Relaxed structures from a DFT study of the etch step (*Si)2(*SiH)SiBr + HF(g) → (*Si)2SiBrF + *SiH2 (HF breaking the Si-Si dimer bond) on Si(100)-(2×1), with one H on each dimer atom

They can include metastable forms, forms that only their symmetry keeps from distorting, and reference structures, such as a clean host or a free molecule. Many lattices were held, and may come from another functional. Learned potentials proposed many of the starting structures, and made any amorphous part.

A slab (1 Br, 1 F, 24 H and 56 Si atoms), relaxed in r2SCAN+rVV10 with the first 32 atoms held:
82
Lattice="10.8715 0 0 0 10.8715 0 0 0 25" pbc="T T F"
H 0.806 0.806 6.005
H 6.239 0.804 6
H 1.912 1.912 6.005
H 7.35 1.914 6
H 3.524 3.524 6.005
H 8.957 3.522 6
H 4.63 4.63 6.005
H 10.068 4.632 6
H 0.804 6.239 6
H 6.242 6.242 6.005
H 7.348 7.348 6.005
H 1.914 7.35 6
H 3.522 8.957 6
H 8.959 8.959 6.005
H 4.632 10.068 6
H 10.066 10.066 6.005
Si 0 0 6.928
Si 5.436 0 6.928
Si 2.718 2.718 6.928
Si 8.154 2.718 6.928
Si 0 5.436 6.928
Si 5.436 5.436 6.928
Si 2.718 8.154 6.928
Si 8.154 8.154 6.928
Si 4.077 1.359 8.287
Si 9.513 1.359 8.287
Si 1.359 4.077 8.287
Si 6.795 4.077 8.287
Si 4.077 6.795 8.287
Si 9.513 6.795 8.287
Si 1.359 9.513 8.287
Si 6.795 9.513 8.287
Si 8.13 0.023 9.643
Si 5.46 2.692 9.642
Si 10.85 2.741 9.643
Si 8.178 5.413 9.64
Si 2.695 5.457 9.642
Si 0.022 8.13 9.641
Si 5.412 8.179 9.642
Si 2.741 10.851 9.642
Si 1.36 1.36 10.919
Si 4.075 4.071 10.914
Si 6.799 6.798 10.911
Si 9.511 9.511 10.914
Si 6.794 1.358 11.085
Si 9.51 4.075 11.08
Si 1.358 6.793 11.08
Si 4.078 9.518 11.081
Si 2.726 2.711 12.241
Si 5.442 5.43 12.216
Si 8.155 8.152 12.232
Si -0.001 10.869 12.227
Si 5.435 0 12.49
Si 8.157 2.714 12.484
Si 10.866 5.436 12.48
Si 2.71 8.163 12.473
Si 9.595 1.28 13.721
Si 3.997 1.427 13.746
Si 1.414 3.986 13.721
Si 6.721 4.155 13.716
Si 4.167 6.739 13.691
Si 9.436 6.872 13.727
Si 6.874 9.435 13.722
Si 1.282 9.595 13.72
Si 4.943 3.223 14.944
Si 3.24 4.931 14.863
Si 7.645 5.941 14.94
Si 5.945 7.645 14.941
Si 10.369 8.661 14.942
Si 8.665 10.363 14.939
Si 2.208 0.494 14.965
Si 0.505 2.197 14.962
H 2.58 0.069 16.341
H 0.094 2.591 16.338
H 5.316 2.907 16.349
H 8.012 5.56 16.335
H 5.55 8.019 16.329
H 10.745 8.286 16.336
H 8.285 10.743 16.331
Br 2.652 5.629 16.963
F 2.732 2.496 17.481
H 2.686 3.431 17.527

A slab (1 Br, 1 F, 24 H and 56 Si atoms), relaxed in r2SCAN+rVV10 with the first 32 atoms held:
82
Lattice="10.8715 0 0 0 10.8715 0 0 0 25" pbc="T T F"
H 0.806 0.806 6.005
H 6.239 0.804 6
H 1.912 1.912 6.005
H 7.35 1.914 6
H 3.524 3.524 6.005
H 8.957 3.522 6
H 4.63 4.63 6.005
H 10.068 4.632 6
H 0.804 6.239 6
H 6.242 6.242 6.005
H 7.348 7.348 6.005
H 1.914 7.35 6
H 3.522 8.957 6
H 8.959 8.959 6.005
H 4.632 10.068 6
H 10.066 10.066 6.005
Si 0 0 6.928
Si 5.436 0 6.928
Si 2.718 2.718 6.928
Si 8.154 2.718 6.928
Si 0 5.436 6.928
Si 5.436 5.436 6.928
Si 2.718 8.154 6.928
Si 8.154 8.154 6.928
Si 4.077 1.359 8.287
Si 9.513 1.359 8.287
Si 1.359 4.077 8.287
Si 6.795 4.077 8.287
Si 4.077 6.795 8.287
Si 9.513 6.795 8.287
Si 1.359 9.513 8.287
Si 6.795 9.513 8.287
Si 8.132 0.022 9.642
Si 5.461 2.693 9.641
Si 10.85 2.741 9.641
Si 8.174 5.413 9.642
Si 2.695 5.461 9.642
Si 0.023 8.132 9.642
Si 5.412 8.176 9.643
Si 2.742 10.847 9.642
Si 1.356 1.354 10.914
Si 4.078 4.076 10.91
Si 6.792 6.795 10.918
Si 9.513 9.512 10.917
Si 6.795 1.356 11.082
Si 9.512 4.077 11.077
Si 1.364 6.801 11.082
Si 4.075 9.509 11.083
Si 2.725 2.711 12.22
Si 5.433 5.43 12.233
Si 8.154 8.152 12.231
Si 0.006 10.864 12.234
Si 8.16 2.713 12.477
Si 10.868 5.445 12.471
Si 2.713 8.163 12.494
Si 5.437 10.863 12.481
Si 9.592 1.279 13.717
Si 3.997 1.422 13.716
Si 1.418 3.991 13.696
Si 6.731 4.15 13.714
Si 4.164 6.738 13.728
Si 9.441 6.875 13.722
Si 6.873 9.431 13.725
Si 1.283 9.595 13.744
Si 0.505 2.214 14.936
Si 4.952 3.199 14.921
Si 3.246 4.892 14.863
Si 7.658 5.935 14.937
Si 10.363 8.663 14.95
Si 8.66 10.365 14.94
Si 2.208 0.519 14.954
Si 5.96 7.638 14.955
H 0.124 2.614 16.322
H 5.282 2.866 16.337
H 8.036 5.55 16.328
H 10.72 8.279 16.345
F 2.805 8.41 16.251
H 8.279 10.749 16.331
H 2.587 0.187 16.354
H 5.6 8.004 16.352
H 2.735 7.535 16.592
Br 2.654 5.366 17.029

A slab (1 Br, 1 F, 24 H and 56 Si atoms), relaxed in r2SCAN+rVV10 with the first 32 atoms held:
82
Lattice="10.8715 0 0 0 10.8715 0 0 0 25" pbc="T T F"
H 0.806 0.806 6.005
H 6.239 0.804 6
H 1.912 1.912 6.005
H 7.35 1.914 6
H 3.524 3.524 6.005
H 8.957 3.522 6
H 4.63 4.63 6.005
H 10.068 4.632 6
H 0.804 6.239 6
H 6.242 6.242 6.005
H 7.348 7.348 6.005
H 1.914 7.35 6
H 3.522 8.957 6
H 8.959 8.959 6.005
H 4.632 10.068 6
H 10.066 10.066 6.005
Si 0 0 6.928
Si 5.436 0 6.928
Si 2.718 2.718 6.928
Si 8.154 2.718 6.928
Si 0 5.436 6.928
Si 5.436 5.436 6.928
Si 2.718 8.154 6.928
Si 8.154 8.154 6.928
Si 4.077 1.359 8.287
Si 9.513 1.359 8.287
Si 1.359 4.077 8.287
Si 6.795 4.077 8.287
Si 4.077 6.795 8.287
Si 9.513 6.795 8.287
Si 1.359 9.513 8.287
Si 6.795 9.513 8.287
Si 8.13 0.024 9.642
Si 5.461 2.693 9.642
Si 10.847 2.742 9.642
Si 8.174 5.413 9.641
Si 2.696 5.459 9.642
Si 0.023 8.131 9.641
Si 5.412 8.176 9.643
Si 2.742 10.848 9.64
Si 1.357 1.356 10.91
Si 4.081 4.077 10.914
Si 6.794 6.794 10.917
Si 9.512 9.512 10.914
Si 6.796 1.36 11.085
Si 9.506 4.075 11.08
Si 1.362 6.796 11.08
Si 4.077 9.514 11.081
Si 2.724 2.71 12.219
Si 5.442 5.427 12.236
Si 8.154 8.154 12.228
Si 0 10.869 12.228
Si 8.153 2.719 12.491
Si 10.862 5.443 12.471
Si 2.716 8.159 12.483
Si 5.439 10.868 12.482
Si 9.591 1.278 13.721
Si 4 1.431 13.718
Si 1.413 3.986 13.692
Si 6.725 4.158 13.743
Si 4.168 6.736 13.718
Si 9.432 6.872 13.72
Si 6.872 9.431 13.721
Si 1.279 9.591 13.725
Si 2.212 0.506 14.941
Si 0.507 2.206 14.942
Si 4.933 3.211 14.945
Si 3.223 4.912 14.86
Si 10.364 8.658 14.942
Si 8.662 10.362 14.94
Si 7.66 5.944 14.964
Si 5.956 7.646 14.959
H 2.592 0.132 16.334
H 0.132 2.602 16.33
H 8.085 5.571 16.339
H 5.56 8.053 16.335
H 10.742 8.281 16.335
H 8.284 10.742 16.332
H 5.253 2.85 16.353
Br 2.534 5.505 16.963
F 5.66 5.413 17.503
H 4.725 5.479 17.536

A slab (1 Br, 1 F, 24 H and 56 Si atoms), relaxed in r2SCAN+rVV10 with the first 32 atoms held:
82
Lattice="10.8715 0 0 0 10.8715 0 0 0 25" pbc="T T F"
H 0.806 0.806 6.006
H 6.239 0.804 6
H 1.912 1.912 6.006
H 7.35 1.914 6
H 3.524 3.524 6.006
H 8.957 3.522 6
H 4.63 4.63 6.006
H 10.068 4.632 6
H 0.804 6.239 6
H 6.242 6.242 6.006
H 7.348 7.348 6.006
H 1.914 7.35 6
H 3.522 8.957 6
H 8.959 8.959 6.006
H 4.632 10.068 6
H 10.066 10.066 6.006
Si 0 0 6.928
Si 5.436 0 6.928
Si 2.718 2.718 6.928
Si 8.154 2.718 6.928
Si 0 5.436 6.928
Si 5.436 5.436 6.928
Si 2.718 8.154 6.928
Si 8.154 8.154 6.928
Si 4.077 1.359 8.287
Si 9.513 1.359 8.287
Si 1.359 4.077 8.287
Si 6.795 4.077 8.287
Si 4.077 6.795 8.287
Si 9.513 6.795 8.287
Si 1.359 9.513 8.287
Si 6.795 9.513 8.287
Si 8.129 0.025 9.644
Si 0 2.734 9.644
Si 5.461 2.693 9.645
Si 8.163 5.419 9.638
Si 2.692 5.462 9.646
Si 0.019 8.134 9.641
Si 5.421 8.153 9.644
Si 2.735 10.863 9.638
Si 4.076 4.077 10.917
Si 9.51 9.513 10.917
Si 1.39 1.378 10.958
Si 9.519 4.084 11.035
Si 6.775 6.762 10.958
Si 4.07 9.507 11.036
Si 6.794 1.361 11.088
Si 1.353 6.801 11.081
Si 0.004 0.006 12.23
Si 8.146 8.148 12.231
Si 2.765 2.75 12.297
Si 5.403 5.388 12.297
Si 8.184 2.749 12.441
Si 5.406 10.842 12.441
Si 10.833 5.449 12.455
Si 2.704 8.193 12.456
Si 9.586 1.301 13.696
Si 4.032 1.392 13.748
Si 1.364 4.011 13.705
Si 6.759 4.12 13.749
Si 4.141 6.788 13.706
Si 9.425 6.881 13.736
Si 6.851 9.437 13.698
Si 1.27 9.599 13.736
Si 0.493 2.207 14.949
Si 10.319 8.704 14.931
Si 8.632 10.392 14.894
Si 2.207 0.508 14.957
Si 5.71 2.441 15.021
Si 2.812 5.34 14.968
Si 7.644 5.944 14.958
Si 5.945 7.658 14.951
H 6.766 1.386 15.062
F 3.791 4.363 15.797
H 0.107 2.593 16.337
H 5.558 8.044 16.338
H 8.281 10.745 16.3
H 2.562 0.13 16.356
H 5.407 2.743 16.438
H 8.022 5.589 16.357
H 10.595 8.429 16.364
Br 1.723 6.423 16.579
